Relaxed structures: Pt(001) on Ti-ended PbTiO3(100) (tetragonal perovskite structure)

The metal film is strained to fit the substrate, and the learned potential PET-MAD placed it. DFT then relaxed the substrate's upper half and the film's two nearest planes, with the rest of the film rigid.

The substrate's slab alone (36 O, 12 Pb and 12 Ti atoms), relaxed in r2SCAN+rVV10:
60
Lattice="7.7487 0 0 0 8.43 0 0 0 29.1922" pbc="T T F"
O 1.937 2.619 5.501
O 5.812 2.619 5.501
Pb 3.871 3.999 5.5
Pb 7.746 3.999 5.5
O 1.937 6.834 5.501
O 5.812 6.834 5.501
Pb 3.871 8.214 5.5
Pb 7.746 8.214 5.5
O 1.939 0.454 7.339
O 5.813 0.454 7.339
Ti 1.937 2.232 7.343
Ti 5.811 2.232 7.343
O 1.939 4.669 7.339
O 5.813 4.669 7.339
Ti 1.937 6.447 7.343
Ti 5.811 6.447 7.343
O 0 2.63 7.377
O 3.875 2.63 7.377
O 0 6.845 7.377
O 3.875 6.845 7.377
O 1.937 2.609 9.332
O 5.812 2.609 9.332
Pb 0 4.192 9.332
Pb 3.874 4.192 9.332
O 1.937 6.824 9.332
O 5.812 6.824 9.332
Pb 0 8.407 9.332
Pb 3.874 8.407 9.332
Ti 1.938 2.294 11.239
Ti 5.811 2.293 11.239
Ti 1.938 6.442 11.219
Ti 5.811 6.443 11.218
O 1.937 0.52 11.267
O 5.812 0.519 11.266
O 0 2.614 11.259
O 3.875 2.612 11.262
O 1.938 4.692 11.251
O 5.812 4.693 11.251
O 0 6.838 11.262
O 3.875 6.839 11.254
Pb 0.001 0.077 13.212
Pb 3.874 0.074 13.209
O 1.944 6.842 13.177
O 5.804 6.843 13.178
O 1.934 2.543 13.252
O 5.815 2.542 13.252
Pb -0.001 4.304 13.511
Pb 3.875 4.303 13.528
Ti 1.936 2.207 15.041
Ti 5.813 2.206 15.041
Ti 1.942 6.585 14.992
Ti 5.814 6.586 14.988
O 1.932 0.463 15.113
O 5.816 0.462 15.115
O 1.942 4.81 15.062
O 5.807 4.809 15.057
O 0 6.822 15.152
O 3.87 6.831 15.171
O 0 2.588 15.274
O 3.874 2.588 15.262

The strained film alone (36 Pt atoms), relaxed in r2SCAN+rVV10:
36
Lattice="7.7487 0 0 0 8.43 0 0 0 29.1922" pbc="T T F"
Pt 3.87 1.014 17.299
Pt 3.871 3.821 17.299
Pt 3.87 6.654 17.304
Pt 1.509 2.425 17.593
Pt 6.231 2.425 17.593
Pt 1.514 5.233 17.599
Pt 6.227 5.233 17.599
Pt 1.513 8.046 17.594
Pt 6.228 8.046 17.594
Pt 7.745 1.018 19.503
Pt 7.745 3.825 19.508
Pt 7.745 6.635 19.496
Pt 2.579 1.026 19.684
Pt 5.163 1.026 19.683
Pt 2.579 3.836 19.681
Pt 5.163 3.837 19.68
Pt 2.579 6.646 19.686
Pt 5.162 6.647 19.687
Pt 1.288 2.428 21.662
Pt 3.871 2.428 21.662
Pt 6.454 2.428 21.662
Pt 1.288 5.238 21.662
Pt 3.871 5.238 21.662
Pt 6.454 5.238 21.662
Pt 1.288 8.047 21.662
Pt 3.871 8.047 21.662
Pt 6.454 8.047 21.662
Pt 2.58 1.023 23.625
Pt 5.163 1.023 23.625
Pt 7.746 1.023 23.625
Pt 2.58 3.833 23.625
Pt 5.163 3.833 23.625
Pt 7.746 3.833 23.625
Pt 2.58 6.643 23.625
Pt 5.163 6.643 23.625
Pt 7.746 6.643 23.625

The substrate's slab alone (36 O, 12 Pb and 12 Ti atoms), relaxed in r2SCAN+rVV10:
60
Lattice="7.7487 0 0 0 8.43 0 0 0 29.1922" pbc="T T F"
O 1.937 2.619 5.501
O 5.812 2.619 5.501
Pb 3.871 3.999 5.5
Pb 7.746 3.999 5.5
O 1.937 6.834 5.501
O 5.812 6.834 5.501
Pb 3.871 8.214 5.5
Pb 7.746 8.214 5.5
O 1.939 0.454 7.339
O 5.813 0.454 7.339
Ti 1.937 2.232 7.343
Ti 5.811 2.232 7.343
O 1.939 4.669 7.339
O 5.813 4.669 7.339
Ti 1.937 6.447 7.343
Ti 5.811 6.447 7.343
O 0 2.63 7.377
O 3.875 2.63 7.377
O 0 6.845 7.377
O 3.875 6.845 7.377
O 1.937 2.609 9.332
O 5.812 2.609 9.332
Pb 0 4.192 9.332
Pb 3.874 4.192 9.332
O 1.937 6.824 9.332
O 5.812 6.824 9.332
Pb 0 8.407 9.332
Pb 3.874 8.407 9.332
Ti 1.937 2.259 11.228
Ti 5.812 2.259 11.228
Ti 1.937 6.474 11.228
Ti 5.812 6.474 11.228
O 1.937 0.498 11.259
O 5.812 0.498 11.259
O 0 2.619 11.263
O 3.875 2.619 11.263
O 1.937 4.713 11.259
O 5.812 4.713 11.259
O 0 6.834 11.263
O 3.875 6.834 11.263
O 1.937 2.589 13.215
O 5.812 2.589 13.215
O 1.937 6.804 13.215
O 5.812 6.804 13.215
Pb 0 0.068 13.357
Pb 3.875 0.068 13.357
Pb 0 4.283 13.357
Pb 3.875 4.283 13.357
Ti 1.937 2.282 15.017
Ti 5.812 2.282 15.017
Ti 1.937 6.497 15.017
Ti 5.812 6.497 15.017
O 1.937 0.527 15.071
O 5.812 0.527 15.071
O 1.937 4.742 15.071
O 5.812 4.742 15.071
O 0 2.6 15.217
O 3.875 2.6 15.217
O 0 6.815 15.217
O 3.875 6.815 15.217

The strained film alone (36 Pt atoms), relaxed in r2SCAN+rVV10:
36
Lattice="7.7487 0 0 0 8.43 0 0 0 29.1922" pbc="T T F"
Pt 1.321 1.238 17.453
Pt 3.904 1.238 17.453
Pt 6.487 1.238 17.453
Pt 1.321 4.048 17.453
Pt 3.904 4.048 17.453
Pt 6.487 4.048 17.453
Pt 1.321 6.858 17.453
Pt 3.904 6.858 17.453
Pt 6.487 6.858 17.453
Pt 0.03 2.644 19.451
Pt 2.613 2.644 19.451
Pt 5.196 2.644 19.451
Pt 0.03 5.454 19.451
Pt 2.613 5.454 19.451
Pt 5.196 5.454 19.451
Pt 0.03 8.264 19.451
Pt 2.613 8.264 19.451
Pt 5.196 8.264 19.451
Pt 1.322 1.241 21.468
Pt 3.905 1.241 21.468
Pt 6.488 1.241 21.468
Pt 1.322 4.051 21.468
Pt 3.905 4.051 21.468
Pt 6.488 4.051 21.468
Pt 1.322 6.861 21.468
Pt 3.905 6.861 21.468
Pt 6.488 6.861 21.468
Pt 0.031 2.646 23.431
Pt 2.614 2.646 23.431
Pt 5.197 2.646 23.431
Pt 0.031 5.456 23.431
Pt 2.614 5.456 23.431
Pt 5.197 5.456 23.431
Pt 0.031 8.266 23.431
Pt 2.614 8.266 23.431
Pt 5.197 8.266 23.431
